Relaxed structures from a DFT study of a free-standing (111) film of 5 cation layers cut from monoclinic (P21/c) Hf0.5Zr0.5O2; Hf and Zr in alternate planes, with 1 H2O taken up on each face per 49 Å² cell

They can include metastable forms, forms that only their symmetry keeps from distorting, and reference structures, such as a clean host or a free molecule. Many lattices were held, and may come from another functional. Learned potentials proposed many of the starting structures, and made any amorphous part.

A film (4 H, 10 Hf, 42 O and 10 Zr atoms), relaxed in r2SCAN+rVV10:
66
Lattice="7.2949 0 0 -3.1298 6.7151 0 0 0 30.1" pbc="T T F"
H 3.431 5.116 6.982
O 4.044 4.723 7.61
H -2.04 5.6 7.845
O -1.213 6.072 8.226
O 1.596 5.488 8.537
O -0.329 1.218 8.591
O 3.436 2.032 8.821
Zr 5.167 0.688 9.262
Zr 1.597 1.152 9.284
Hf 3.214 4.171 9.394
Hf -0.116 4.829 9.558
O 1.268 3.257 9.827
O 5.27 4.133 9.945
O 0.052 6.653 10.396
O 3.074 5.941 10.522
O 5.485 1.626 11.052
O 1.077 1.017 11.295
O 3.272 3.369 11.454
O -0.126 4.427 11.685
Zr 5.25 3.419 11.986
Zr 1.4 2.982 12.139
Hf 6.503 0.24 12.27
Hf -0.496 6.515 12.422
O -2.385 5.536 12.716
O 1.489 6.55 12.912
O -0.49 2.219 13.126
O 2.38 1.537 13.412
O 1.859 3.994 13.86
O 4.657 3.267 14.089
O -0.426 5.618 14.342
O 3.448 6.696 14.512
Zr -2.345 5.222 14.942
Zr 1.553 5.72 14.918
Hf 2.817 2.572 15.134
Hf 6.208 2.069 15.156
O 4.308 1.117 15.555
O 0.902 2.163 15.698
O 3.106 4.51 16.01
O -1.346 3.788 16.219
O -1.868 6.244 16.666
O 0.954 5.556 16.967
O 6.283 1.223 17.122
O 2.847 2.278 17.353
Zr 0.963 1.276 17.65
Zr 4.396 0.838 17.804
Hf -0.927 4.808 17.936
Hf 2.516 4.36 18.087
O 0.587 3.389 18.395
O 4.499 4.408 18.589
O 2.519 0.045 18.796
O 2.323 6.151 19.012
O 4.731 1.835 19.554
O 0.416 1.136 19.694
O 2.506 3.638 20.105
O -0.813 4.552 20.254
Zr 0.582 2.968 20.546
Zr 4.543 3.627 20.701
Hf 5.737 0.384 20.785
Hf -1.125 6.63 20.777
O 4.312 5.789 21.254
O 0.808 6.561 21.441
O 6.173 2.277 21.561
O 1.715 1.672 21.848
H 2.527 2.146 22.243
O 3.717 3.072 22.499
H 4.339 2.676 23.118

A film (4 H, 10 Hf, 42 O and 10 Zr atoms), relaxed in r2SCAN+rVV10:
66
Lattice="7.2949 0 0 -3.1298 6.7151 0 0 0 30.2" pbc="T T F"
H 3.444 5.097 7.024
O 4.056 4.705 7.653
H -2.026 5.583 7.887
O -1.2 6.055 8.268
O -0.318 1.202 8.635
O 1.608 5.469 8.578
O 3.447 2.014 8.866
Zr 5.179 0.668 9.305
Zr 1.608 1.134 9.328
Hf 3.227 4.152 9.436
Hf -0.104 4.81 9.6
O 1.28 3.239 9.871
O 5.283 4.113 9.987
O 0.065 6.633 10.439
O 3.09 5.924 10.563
O 5.496 1.606 11.096
O 1.091 0.999 11.339
O 3.285 3.355 11.499
O -0.113 4.407 11.729
Zr 5.263 3.399 12.027
Zr 1.414 2.963 12.184
Hf 6.518 0.221 12.312
Hf -0.48 6.496 12.465
O -2.369 5.518 12.759
O 1.506 6.525 12.953
O -0.475 2.197 13.17
O 2.401 1.519 13.452
O 1.869 3.971 13.908
O 4.673 3.248 14.132
O -0.41 5.605 14.388
O 3.464 6.675 14.557
Zr -2.328 5.201 14.984
Zr 1.571 5.7 14.962
Hf 6.226 2.048 15.202
Hf 2.834 2.55 15.179
O 4.327 1.097 15.6
O 0.92 2.133 15.742
O 3.126 4.487 16.053
O -1.324 3.771 16.259
O -1.86 6.219 16.717
O 0.975 5.537 17.013
O 6.298 1.217 17.177
O 2.863 2.253 17.398
Zr 0.982 1.251 17.698
Zr 4.413 0.815 17.855
Hf -0.91 4.785 17.98
Hf 2.54 4.338 18.134
O 0.601 3.368 18.439
O 4.525 4.381 18.649
O 2.542 0.013 18.843
O 2.357 6.134 19.053
O 4.709 1.797 19.62
O 0.454 1.111 19.745
O 2.523 3.616 20.13
O -0.794 4.532 20.311
Zr 0.605 2.951 20.583
Hf 5.762 0.356 20.835
Zr 4.566 3.59 20.762
Hf -1.093 6.601 20.827
O 4.335 5.777 21.322
O 0.837 6.517 21.496
O 6.198 2.245 21.574
O 1.77 1.663 21.897
H 2.551 2.128 22.318
O 3.768 3.21 22.597
H 3.45 3.907 23.176

A film (4 H, 10 Hf, 42 O and 10 Zr atoms), relaxed in r2SCAN+rVV10:
66
Lattice="7.2949 0 0 -3.1298 6.7151 0 0 0 30.1" pbc="T T F"
H 4.33 3.873 6.986
O 4.01 4.579 7.551
H -2.039 5.572 7.826
O -1.235 6.034 8.224
O -0.324 1.214 8.582
O 1.601 5.476 8.566
O 3.446 2.002 8.793
Zr 5.175 0.664 9.254
Zr 1.597 1.136 9.278
Hf 3.221 4.156 9.375
Hf -0.108 4.803 9.563
O 1.278 3.23 9.815
O 5.284 4.103 9.958
O 0.047 6.634 10.389
O 3.128 5.929 10.497
O 5.484 1.595 11.052
O 1.087 1.001 11.292
O 3.278 3.347 11.436
O -0.109 4.402 11.683
Zr 5.258 3.393 11.978
Zr 1.415 2.958 12.137
Hf 6.519 0.217 12.261
Hf -0.483 6.492 12.417
O -2.369 5.512 12.711
O 1.506 6.511 12.898
O -0.479 2.192 13.12
O 2.402 1.514 13.405
O 1.87 3.965 13.859
O 4.669 3.244 14.086
O -0.411 5.599 14.339
O 3.462 6.671 14.505
Zr -2.329 5.197 14.937
Zr 1.57 5.696 14.912
Hf 2.833 2.547 15.132
Hf 6.224 2.044 15.152
O 4.325 1.092 15.55
O 0.918 2.132 15.693
O 3.122 4.485 16.006
O -1.327 3.764 16.212
O -1.855 6.218 16.665
O 0.971 5.532 16.963
O 6.298 1.202 17.12
O 2.863 2.252 17.35
Zr 0.979 1.25 17.648
Zr 4.412 0.813 17.803
Hf -0.91 4.784 17.931
Hf 2.532 4.336 18.083
O 0.604 3.365 18.392
O 4.516 4.381 18.584
O 2.536 0.02 18.793
O 2.341 6.126 19.009
O 4.745 1.809 19.553
O 0.434 1.113 19.692
O 2.523 3.615 20.101
O -0.795 4.529 20.25
Zr 0.6 2.947 20.543
Zr 4.561 3.605 20.696
Hf 5.754 0.361 20.783
Hf -1.107 6.607 20.774
O 4.33 5.766 21.249
O 0.826 6.537 21.439
O 6.19 2.255 21.557
O 1.732 1.649 21.847
H 2.544 2.124 22.241
O 3.735 3.052 22.495
H 4.356 2.657 23.114
